Relaxed structures from a DFT study of these cases:
- an O vacancy with added 2 H near the interface of amorphous HfO2 on amorphous InGa3Zn2O8
- an O vacancy near the interface of amorphous HfO2 on amorphous InGa3Zn2O8

They can include metastable forms and reference structures, such as a clean host or a free molecule. Learned potentials proposed many of the starting structures, and made any amorphous part.

A periodic cell (Ga30H2Hf40In10O159Zn20, charge +2), relaxed in r2SCAN:
261
Lattice="11 0 0 0 11 0 0 0 25.96" pbc="T T T"
O 6.307 8.382 0.005
O 0.597 1.294 0.35
Ga 0.872 4.813 0.251
Ga 1.824 9.313 0.54
O 4.511 5.717 0.741
O 4.272 10.986 0.652
O 0.628 7.945 0.764
O 3.474 8.448 0.907
Zn 4.754 1.885 0.985
O 10.268 5.787 0.973
In 9.665 2.466 1.052
O 7.682 9.949 1.35
Zn 7.255 0.85 1.712
O 1.836 5.5 1.724
O 7.181 5.871 1.69
Zn 7.107 7.958 1.775
In 9.789 9.854 1.795
O 1.031 10.343 1.894
Ga 1.38 1.309 2.08
O 6.207 2.628 2.136
Zn 5.71 4.582 2.087
Ga 4.51 9.769 2.074
O 3.141 2.027 2.154
O 0.576 3.06 2.328
Ga 0.497 6.776 2.285
O 9.108 7.799 2.255
O 9.326 0.884 2.422
Ga 8.9 5.599 2.495
In 3.457 6.782 2.457
O 8.88 3.72 2.569
Zn 2.645 3.834 2.699
O 5.249 8.084 2.83
O 5.751 0.071 2.962
O 1.684 7.872 3.165
O 4.24 4.913 3.379
O 3.344 10.156 3.453
Zn 7.529 2.849 3.622
O 10.57 5.806 3.579
Zn 4.019 1.003 3.676
Ga 1.496 9.69 3.689
Ga 0.165 4.078 3.849
O 10.313 9.682 3.943
O 1.172 0.79 4
O 8.122 6.147 4.188
In 10.078 0.833 4.425
In 9.09 7.991 4.419
Ga 6.748 10.671 4.428
O 1.89 4.253 4.566
Ga 5.48 7.92 4.669
O 7.128 8.918 4.662
O 8 1.032 4.849
O 3.473 6.945 4.826
O 10.265 2.966 5.005
O 6.603 3.602 5.099
Ga 3.431 5.105 5.127
O 3.668 1.974 5.241
Ga 7.197 5.266 5.444
O 1.662 9.413 5.556
O 5.86 6.473 5.697
O 5.884 0.278 5.941
In 1.863 1.312 5.966
Ga 2.796 8.11 6.044
Zn 5.01 2.978 6.1
O 4.598 8.768 6.292
O 10.816 0.312 6.439
O 9.75 7.975 6.393
Zn 0.072 9.328 6.638
Ga 7.445 1.203 6.674
Ga 10.384 3.468 6.764
O 4.006 4.585 6.81
O 10.645 5.243 7.073
O 8.011 5.294 7.115
Ga 4.712 10.466 7.051
O 3.031 0.127 7.376
O 8.994 2.342 7.431
O 0.916 2.594 7.365
Zn 5.667 7.308 7.371
O 6.253 2.363 7.506
Ga 9.258 6.618 7.499
O 2.109 7.507 7.642
O 8.272 10.797 7.691
Ga 9.914 0.716 7.988
Zn 1.073 5.892 8.057
O 7.401 7.727 8.225
In 7.504 3.78 8.484
O 0.528 9.765 8.596
O 5.704 10.489 8.62
Ga 4.127 4.707 8.724
Ga 7.362 9.521 8.723
O 4.587 6.848 8.896
Ga 2.247 10.445 8.893
Zn 1.733 2.67 9.016
Zn 5.457 1.621 9.092
O 3.761 2.873 9.072
O 10.333 6.942 9.105
O 5.909 4.749 9.376
O 2.423 5.512 9.448
Ga 2.922 7.523 9.364
O 9.249 4.157 9.612
O 3.501 9.318 9.637
O 9.995 0.881 9.813
Ga 10.94 8.604 9.905
O 1.978 0.817 10.037
O 7.279 2.273 10.075
In 6.359 6.667 10.095
O 9.093 9.411 10.06
H 9.327 10.387 10.164
Ga 9.04 2.395 10.534
Ga 9.744 5.701 10.453
O 6.597 8.972 10.479
O 1.487 7.795 10.602
Ga 4.976 10.029 10.656
O 4.987 0.912 10.821
O 1.379 3.218 10.823
O 8.319 6.741 10.963
Zn 0.496 0.454 11.174
In 3.319 2.2 11.163
Ga 1.966 4.978 11.306
O 3.702 4.268 11.539
Ga 8.143 8.519 11.496
O 0.053 5.33 11.659
Zn 6.385 2.083 11.837
O 0.078 9.549 11.77
O 5.592 6.571 12.018
In 10.557 2.988 12.341
O 4.652 9.427 12.358
Ga 1.212 8.051 12.483
Ga 5.035 4.946 12.561
O 7.375 0.702 12.676
O 2.137 6.335 12.796
O 3.152 1.158 12.929
O 0.282 1.062 13.048
O 5.941 3.46 13.157
Zn 5.862 8.154 13.2
O 7.841 8.48 13.243
O 10.681 7.433 13.419
O 1.269 3.646 13.489
Zn 3.522 10.303 13.546
Zn 10.421 10.296 13.477
O 9.667 4.215 13.818
Hf 0.252 5.501 13.853
O 2.218 8.671 13.998
Hf 1.929 1.927 14.27
O 4.302 5.271 14.284
Hf 7.157 0.841 14.536
Zn 9.073 7.509 14.502
Hf 3.205 6.918 14.655
O 5.009 7.859 14.92
O 8.742 10.565 14.943
O 5.495 1.799 15.213
O 0.173 10.359 15.204
O 8.621 2.098 15.33
Hf 5.197 3.771 15.283
O 1.626 5.758 15.322
H 8.506 9.671 15.293
O 2.943 10.947 15.319
O 6.013 10.364 15.386
O 3.116 2.993 15.57
O 7.002 4.857 15.641
O 9.977 5.949 15.601
Hf 8.884 4.159 15.724
O 0.751 1.79 15.931
O 8.104 8.169 16.012
Hf 10.016 0.817 16.197
Hf 1.554 9.378 16.177
Hf 4.559 0.435 16.51
Hf 6.156 8.625 16.491
O 2.75 7.67 16.578
O 10.993 8.052 16.834
O 10.947 3.999 16.95
Hf 0.608 6.116 17.062
Hf 1.858 2.978 17.261
O 5.257 3.934 17.282
O 5.465 7.063 17.619
O 4.691 9.645 17.577
O 9.926 10.362 17.621
O 8.411 4.203 17.696
O 6.016 1.069 17.781
O 2.1 10.194 17.844
O 3.483 1.727 17.907
O 9.569 1.802 17.925
Hf 6.761 5.431 17.917
Hf 9.107 8.448 17.861
O 2.127 4.85 18.013
O 7.314 9.492 18.105
Hf 3.63 7.967 18.476
O 8.191 6.762 18.622
O 1.035 1.791 18.736
Hf 5.263 2.711 18.936
Hf 10.062 3.614 18.878
O 10.716 5.715 18.879
O 1.661 7.503 19.035
Hf 10.139 0.43 19.331
Hf 2.649 0.452 19.423
Hf 6.546 10.943 19.429
O 6.131 4.606 19.595
O 10.106 8.351 19.619
O 3.832 6.339 19.686
O 6.966 2.016 19.895
Hf 1.769 5.602 19.959
O 3.362 9.368 20.045
O 4.638 0.876 20.057
O 8.83 4.475 20.219
O 0.809 10.686 20.211
O 8.45 10.768 20.214
O 0.708 3.911 20.33
O 9.842 2.083 20.52
O 4.124 3.381 20.48
Hf 9.443 6.423 20.461
Hf 0.918 8.697 20.599
O 6.195 9.736 21.065
O 2.339 1.57 21.198
Hf 7.629 3.255 21.338
Hf 4.72 5.256 21.265
O 0.39 6.715 21.294
O 8.052 7.627 21.323
Hf 0.55 2.33 21.57
O 2.645 5.55 21.781
Hf 4.38 8.998 21.893
Hf 8.178 9.558 21.894
O 5.3 7.139 22.024
O 10.318 9.423 21.984
Hf 4.185 1.974 22.08
O 6.62 4.852 22.082
O 2.294 8.379 22.145
O 9.132 5.632 22.432
O 6.205 2.114 22.523
O 4.177 10.919 22.53
O 4.221 3.949 22.947
O 8.671 2.819 23.011
Hf 7.259 6.623 22.963
Hf 1.626 6.705 23.129
O 0.427 0.935 23.241
O 0.468 3.503 23.154
O 8.723 10.725 23.532
O 7.306 8.633 23.559
Hf 10.722 10.135 23.803
Hf 9.626 4.397 23.952
O 0.312 8.154 23.977
O 4.297 8.884 24.018
O 3.17 1.687 24.053
Hf 7.086 2.163 24.422
O 3.12 6.34 24.422
O 5.817 5.936 24.49
O 0.324 5.762 24.56
Hf 3.911 10.82 24.566
O 6.058 0.266 24.659
Hf 1.258 2.18 24.674
O 8.544 6.387 24.71
Hf 4.134 4.466 24.841
O 1.896 10.235 24.924
O 8.075 3.814 25.217
Hf 7.513 9.967 25.185
O 5.423 2.981 25.408
Hf 10.191 7.331 25.433
Hf 4.667 7.433 25.373
O 10.692 3.474 25.535
O 2.336 3.798 25.521
O 9.638 9.39 25.554
Zn 7.195 5.403 25.819
O 8.178 1.18 25.873

A periodic cell (Ga30H2Hf40In10O159Zn20, charge +2), relaxed in r2SCAN:
261
Lattice="11 0 0 0 11 0 0 0 25.96" pbc="T T T"
O 6.311 8.386 0.006
O 0.606 1.3 0.349
Ga 0.87 4.812 0.261
Ga 1.827 9.313 0.54
O 4.514 5.717 0.733
O 4.28 10.985 0.651
O 0.64 7.937 0.759
O 3.477 8.449 0.906
Zn 4.76 1.885 0.987
O 10.268 5.784 0.972
In 9.672 2.465 1.056
O 7.685 9.952 1.35
Zn 7.259 0.85 1.719
O 1.841 5.506 1.725
O 7.185 5.875 1.687
Zn 7.113 7.96 1.78
In 9.793 9.855 1.8
O 1.028 10.342 1.886
Ga 1.384 1.315 2.083
O 6.212 2.622 2.133
Zn 5.726 4.579 2.098
Ga 4.521 9.768 2.074
O 3.147 2.033 2.151
O 9.12 7.803 2.248
O 0.58 3.071 2.322
Ga 0.498 6.779 2.289
O 9.332 0.883 2.42
Ga 8.902 5.588 2.494
In 3.458 6.788 2.461
O 8.866 3.714 2.558
Zn 2.661 3.84 2.698
O 5.254 8.082 2.828
O 5.756 0.067 2.971
O 1.68 7.875 3.172
O 4.255 4.924 3.376
O 3.345 10.153 3.441
Zn 7.538 2.828 3.63
O 10.569 5.803 3.576
Zn 4.02 0.997 3.67
Ga 1.497 9.697 3.685
Ga 0.186 4.083 3.857
O 10.322 9.678 3.948
O 1.183 0.789 3.988
O 8.117 6.146 4.177
In 10.088 0.838 4.425
In 9.097 7.983 4.418
Ga 6.755 10.666 4.438
O 1.912 4.272 4.552
Ga 5.486 7.916 4.67
O 7.134 8.909 4.651
O 8.006 1.029 4.844
O 3.482 6.957 4.82
O 10.271 2.963 4.987
O 6.582 3.6 5.076
Ga 3.451 5.115 5.131
O 3.673 1.943 5.247
Ga 7.187 5.258 5.426
O 1.687 9.444 5.559
O 5.857 6.468 5.698
O 5.915 0.257 5.968
In 1.885 1.251 5.984
Ga 2.807 8.122 6.042
Zn 5.012 2.955 6.095
O 4.612 8.76 6.306
O 10.841 0.315 6.419
O 9.753 7.965 6.392
Zn 0.076 9.322 6.616
Ga 7.478 1.183 6.691
Ga 10.399 3.44 6.756
O 4.021 4.572 6.807
O 10.635 5.225 7.03
O 7.999 5.279 7.091
Ga 4.767 10.439 7.095
O 0.966 2.609 7.334
O 3.086 0.105 7.424
O 8.992 2.328 7.402
Zn 5.692 7.309 7.379
O 6.258 2.345 7.503
Ga 9.245 6.598 7.492
O 2.091 7.494 7.617
O 8.327 10.773 7.682
Ga 9.948 0.685 7.991
Zn 1.033 5.884 8.055
O 7.422 7.68 8.237
In 7.503 3.781 8.461
O 0.527 9.791 8.57
O 5.806 10.43 8.643
Ga 4.115 4.699 8.718
Ga 7.559 9.468 8.804
O 4.572 6.818 8.884
Ga 2.254 10.418 8.917
Zn 1.66 2.601 9.043
Zn 5.449 1.694 9.11
O 3.74 2.868 9.088
O 10.334 6.894 9.082
Ga 2.888 7.492 9.333
O 5.9 4.723 9.394
O 2.399 5.511 9.451
O 9.262 4.161 9.569
O 3.524 9.278 9.646
O 10.205 1.139 9.713
Ga 10.841 8.645 9.861
O 9.082 9.287 10.037
O 2.007 0.765 10.093
O 7.296 2.277 10.072
In 6.352 6.653 10.098
Ga 9.731 5.692 10.444
Ga 9.079 2.432 10.477
O 6.59 8.898 10.528
Ga 5.08 10.053 10.46
O 1.437 7.851 10.554
O 4.998 0.888 10.81
O 1.367 3.19 10.84
O 8.274 6.634 11.034
Zn 0.409 0.425 11.124
In 3.308 2.167 11.166
Ga 1.946 4.954 11.295
Ga 8.23 8.478 11.459
O 3.676 4.24 11.555
O 0.049 5.334 11.656
Zn 6.421 2.126 11.829
O 0.052 9.562 11.803
O 5.463 6.618 12.009
H 4.067 8.582 12.03
O 4.583 9.365 12.274
In 10.532 2.97 12.352
Ga 1.163 8.057 12.435
Ga 4.994 4.952 12.559
O 7.268 0.681 12.702
O 2.138 6.353 12.768
O 0.312 1.072 13.047
O 3.21 1.163 12.978
O 5.943 3.496 13.154
O 7.901 8.459 13.22
Zn 6.029 8.018 13.279
O 10.691 7.434 13.436
O 1.268 3.659 13.489
Zn 10.428 10.316 13.48
Zn 3.436 10.321 13.565
O 9.665 4.22 13.827
Hf 0.247 5.501 13.84
O 2.257 8.694 13.901
Hf 1.917 1.946 14.264
O 4.286 5.291 14.292
Zn 9.104 7.526 14.534
Hf 7.139 0.854 14.556
Hf 3.186 6.935 14.639
O 5.009 7.886 14.888
O 8.728 10.581 14.952
O 5.486 1.824 15.228
O 0.163 10.359 15.213
O 8.621 2.113 15.327
Hf 5.188 3.793 15.288
O 1.616 5.787 15.314
H 8.498 9.683 15.296
O 5.982 10.378 15.38
O 2.921 10.934 15.364
O 3.108 3.002 15.58
O 6.99 4.878 15.639
O 9.967 5.954 15.605
Hf 8.871 4.169 15.723
O 0.749 1.799 15.928
O 8.084 8.187 16.012
Hf 10.009 0.828 16.197
Hf 1.534 9.397 16.222
Hf 4.548 0.465 16.519
Hf 6.141 8.652 16.508
O 2.755 7.715 16.554
O 10.973 8.051 16.839
O 10.936 4.003 16.949
Hf 0.585 6.11 17.06
Hf 1.849 2.982 17.267
O 5.249 3.947 17.284
O 5.448 7.079 17.607
O 4.671 9.668 17.584
O 9.925 10.372 17.624
O 8.397 4.214 17.695
O 6.012 1.081 17.787
O 3.473 1.734 17.92
O 9.56 1.81 17.926
Hf 6.752 5.448 17.917
Hf 9.097 8.461 17.867
O 2.056 10.191 17.889
O 2.115 4.861 18.006
O 7.3 9.51 18.104
Hf 3.615 7.981 18.481
O 8.18 6.777 18.62
O 1.025 1.79 18.74
Hf 5.26 2.728 18.944
Hf 10.047 3.622 18.881
O 10.704 5.723 18.88
O 1.653 7.511 19.029
Hf 10.14 0.441 19.334
Hf 2.645 0.464 19.447
Hf 6.543 10.961 19.442
O 6.117 4.627 19.591
O 10.1 8.364 19.619
O 3.823 6.353 19.685
O 6.964 2.033 19.898
Hf 1.762 5.611 19.959
O 4.639 0.89 20.065
O 3.357 9.379 20.05
O 8.816 4.488 20.216
O 0.801 10.706 20.242
O 8.449 10.778 20.217
O 0.701 3.917 20.323
O 9.832 2.096 20.52
O 4.121 3.392 20.484
Hf 9.438 6.431 20.466
Hf 0.912 8.709 20.604
O 6.193 9.746 21.069
O 2.339 1.589 21.203
Hf 7.633 3.261 21.349
Hf 4.717 5.266 21.269
O 0.387 6.724 21.289
O 8.047 7.633 21.322
Hf 0.542 2.337 21.574
O 2.639 5.555 21.778
Hf 4.377 9.005 21.9
Hf 8.178 9.564 21.899
O 5.299 7.147 22.024
O 10.316 9.42 21.988
Hf 4.187 1.987 22.091
O 6.619 4.858 22.079
O 2.291 8.383 22.144
O 9.13 5.635 22.43
O 6.208 2.121 22.525
O 4.172 10.927 22.531
O 4.222 3.961 22.95
O 8.676 2.822 23.015
Hf 7.259 6.628 22.966
Hf 1.624 6.708 23.134
O 0.426 0.941 23.241
O 0.469 3.511 23.151
O 8.726 10.73 23.533
O 7.309 8.637 23.56
Hf 10.725 10.137 23.807
Hf 9.626 4.406 23.96
O 0.313 8.156 23.979
O 4.299 8.89 24.019
O 3.173 1.694 24.055
Hf 7.089 2.166 24.428
O 3.122 6.347 24.417
O 5.82 5.943 24.486
O 0.323 5.763 24.562
Hf 3.912 10.825 24.569
O 6.06 0.268 24.656
Hf 1.26 2.186 24.674
O 8.548 6.388 24.708
Hf 4.134 4.471 24.85
O 1.898 10.237 24.922
O 8.072 3.82 25.216
Hf 7.516 9.972 25.189
O 5.423 2.983 25.406
Hf 10.192 7.334 25.44
Hf 4.67 7.437 25.376
O 10.691 3.474 25.533
O 2.334 3.805 25.52
O 9.643 9.393 25.554
Zn 7.193 5.409 25.819
O 8.181 1.181 25.873

A periodic cell (Ga30H2Hf40In10O159Zn20, charge +4), relaxed in HSE06:
261
Lattice="11 0 0 0 11 0 0 0 25.96" pbc="T T T"
Ga 0.908 4.915 0.143
O 0.68 1.461 0.465
Ga 1.876 9.409 0.574
O 4.486 10.953 0.65
O 4.592 5.747 0.749
Zn 4.944 1.863 0.937
O 10.368 5.91 0.922
O 0.464 8.224 0.891
O 3.5 8.474 0.902
In 9.75 2.446 1.039
O 7.847 9.915 1.3
O 1.916 5.648 1.576
O 7.287 5.853 1.728
Zn 7.423 0.793 1.772
Zn 7.189 7.959 1.77
In 9.889 9.761 1.897
Zn 5.791 4.583 2.034
O 1.153 10.428 1.972
O 3.296 2.007 2.064
Ga 4.646 9.797 2.107
Ga 1.517 1.356 2.16
O 6.273 2.652 2.216
Zn 2.783 3.895 2.226
Ga 0.581 6.845 2.257
In 3.567 6.828 2.43
O 9.101 7.748 2.439
O 9.465 0.856 2.454
O 9.004 3.718 2.519
O 0.946 3.183 2.567
Ga 9.011 5.607 2.568
O 5.373 8.112 2.833
O 5.939 0.065 3.022
O 1.822 7.893 3.16
O 4.184 4.825 3.303
O 10.729 5.816 3.543
O 3.498 10.244 3.481
Zn 4.247 1.129 3.614
Zn 7.64 2.948 3.643
Ga 1.684 9.72 3.698
Ga 0.438 4.189 4.029
O 1.251 0.775 4.058
O 10.318 9.643 4.067
O 8.335 5.987 4.379
In 10.16 0.808 4.479
In 9.113 7.927 4.577
Ga 6.833 10.675 4.562
O 3.779 6.942 4.745
Ga 5.606 7.854 4.697
O 7.191 8.914 4.787
O 8.099 1.032 4.927
O 10.429 3.001 5.036
O 3.794 2.147 5.146
Ga 3.663 5.051 5.086
O 1.848 4.72 5.202
O 6.879 3.534 5.306
O 1.744 9.345 5.548
Ga 7.423 5.221 5.731
O 6.083 6.461 5.8
In 2.056 1.322 5.884
Ga 2.928 8.056 5.932
O 5.922 0.358 6.036
Zn 5.196 2.894 6.2
O 4.686 8.77 6.34
O 10.884 0.294 6.521
Zn 0.083 9.271 6.548
O 9.808 7.817 6.571
Ga 7.494 1.369 6.697
Ga 10.553 3.37 6.811
O 4.184 4.503 6.821
Zn 1.711 5.237 7.144
Ga 4.794 10.452 7.14
O 1.222 2.66 7.238
O 3.085 0.112 7.301
O 2.231 7.161 7.36
Zn 5.742 7.351 7.428
O 9.123 2.407 7.533
O 10.809 5.043 7.495
O 8.13 5.331 7.492
O 8.252 10.869 7.646
O 6.394 2.417 7.75
Ga 9.622 6.446 7.777
Ga 9.909 0.668 8.017
O 0.547 9.483 8.558
O 7.047 7.98 8.678
Ga 2.219 10.237 8.676
In 7.84 3.67 8.81
Ga 4.369 4.522 8.751
O 4.656 6.513 8.822
Ga 7.35 9.754 8.802
O 5.65 10.581 8.819
Zn 2.017 2.313 8.877
O 2.526 5.157 9.137
Ga 2.938 7.174 9.08
O 3.933 2.743 9.274
O 3.517 9.055 9.258
Zn 5.57 1.583 9.437
O 9.941 7.038 9.578
O 6.109 4.568 9.74
O 10.094 0.919 9.766
O 2.118 0.56 9.905
Ga 0.163 8.355 9.952
In 6.228 6.662 10.242
O 7.405 2.076 10.297
O 1.698 7.426 10.447
O 8.296 10.005 10.406
O 1.113 2.894 10.552
Ga 4.505 9.906 10.625
O 8.802 4.348 10.738
Ga 1.776 4.647 10.745
Zn 0.54 0.419 11.038
Ga 8.56 0.786 10.963
O 4.737 0.671 11.151
Ga 9.514 6.091 11.287
In 3.106 1.961 11.359
O 7.883 7.027 11.443
O 5.927 8.902 11.356
Zn 7.069 3.666 11.529
O 0.227 5.194 11.532
O 0.351 9.322 11.623
O 3.22 4.001 11.739
Ga 7.74 8.836 11.704
O 4.901 6.437 11.826
H 6.156 0.637 11.911
In 10.356 3.149 11.887
O 3.419 9.202 12.122
Ga 1.821 8.138 12.245
O 9.899 1.041 12.276
O 6.991 0.564 12.457
O 1.882 0.876 12.705
Ga 4.482 4.902 12.661
Zn 4.995 8.057 12.862
O 5.89 3.706 12.967
O 2.146 6.488 13.026
O 10.104 6.873 12.973
Zn 10.363 10.136 13.166
O 8.619 9.193 13.286
O 0.921 3.391 13.396
O 9.473 4.228 13.511
Zn 2.882 10.352 13.558
Hf 0.357 5.365 13.717
H 8.215 9.794 13.985
O 1.844 8.662 14.28
Hf 6.546 0.936 14.411
Hf 1.116 1.723 14.482
O 4.251 5.187 14.489
Zn 8.996 7.197 14.527
O 4.913 7.909 14.736
Hf 3.093 6.909 14.855
O 10.998 10.747 14.912
O 4.898 1.916 15.101
O 7.482 2.559 15.108
O 8.029 10.812 15.1
O 10.244 2.196 15.243
Hf 5.689 3.864 15.158
O 5.441 10.432 15.229
O 2.565 0.083 15.271
O 1.611 5.619 15.341
Hf 8.989 3.961 15.526
O 10.093 5.734 15.464
O 7.205 5.151 15.551
O 2.165 2.644 15.79
O 7.997 7.961 15.941
Hf 9.462 0.629 16.139
Hf 1.266 9.494 16.202
Hf 6.136 8.76 16.312
Hf 4.19 0.457 16.567
O 2.607 7.838 16.629
O 10.857 7.967 16.643
Hf 0.531 6.042 17
O 10.996 3.929 17.068
O 5.369 4.001 17.117
O 5.461 7.188 17.426
O 10.351 10.298 17.419
O 8.431 4.211 17.539
O 5.881 1.135 17.617
Hf 1.835 3.124 17.618
Hf 6.814 5.541 17.725
Hf 9.079 8.429 17.74
O 4.848 9.716 17.669
O 2.386 10.359 17.669
O 7.476 9.69 17.81
O 9.282 1.661 17.867
O 3.46 1.89 18.041
O 2.181 5.087 17.974
Hf 3.644 8.085 18.436
O 0.875 1.636 18.585
O 8.205 6.811 18.576
Hf 5.313 2.809 18.822
Hf 9.917 3.547 18.792
O 10.707 5.752 18.865
O 1.656 7.655 19.067
Hf 10.187 0.391 19.223
Hf 6.523 0.004 19.256
O 6.122 4.727 19.428
Hf 2.712 0.429 19.463
O 10.074 8.417 19.524
O 3.843 6.468 19.639
O 6.977 2.072 19.787
Hf 1.747 5.718 19.912
O 4.69 0.927 20.027
O 3.429 9.474 20.013
O 0.851 3.837 20.063
O 8.439 10.776 20.081
O 8.833 4.486 20.177
O 0.856 10.671 20.159
O 9.912 2.053 20.427
O 4.21 3.431 20.428
Hf 9.419 6.453 20.405
Hf 0.847 8.719 20.618
O 6.196 9.772 20.913
O 2.361 1.621 21.145
Hf 4.745 5.326 21.151
Hf 7.599 3.286 21.302
O 0.365 6.738 21.281
O 8.056 7.675 21.281
Hf 0.579 2.395 21.506
O 2.657 5.588 21.708
Hf 8.123 9.622 21.798
Hf 4.42 9.055 21.855
O 10.276 9.442 21.943
Hf 4.238 2.026 22.022
O 6.623 4.915 21.975
O 5.31 7.186 22.001
O 2.341 8.411 22.064
O 9.109 5.665 22.39
O 6.246 2.167 22.494
O 4.236 10.971 22.518
O 8.723 2.854 22.921
O 4.254 3.997 22.885
Hf 7.255 6.675 22.922
O 0.519 3.539 23.102
Hf 1.715 6.764 23.085
O 0.445 0.988 23.238
O 7.251 8.701 23.474
O 8.693 10.793 23.451
Hf 10.679 10.191 23.729
Hf 9.673 4.431 23.871
O 3.222 1.75 24.028
O 0.464 8.264 23.978
O 4.308 8.936 24.01
Hf 7.172 2.195 24.387
O 3.173 6.358 24.4
O 0.363 5.83 24.467
O 5.857 5.971 24.478
O 6.142 0.326 24.635
Hf 3.997 10.883 24.56
Hf 1.319 2.2 24.678
O 8.591 6.532 24.67
Hf 4.214 4.489 24.769
O 1.996 10.406 25.018
O 8.096 3.919 25.076
Hf 7.552 9.956 25.136
O 5.505 3.02 25.382
Hf 10.263 7.401 25.359
Hf 4.698 7.48 25.354
O 9.627 9.408 25.403
O 10.729 3.54 25.514
O 2.394 3.847 25.522
Zn 7.303 5.507 25.811
O 8.237 1.287 25.911
O 6.36 8.389 25.953
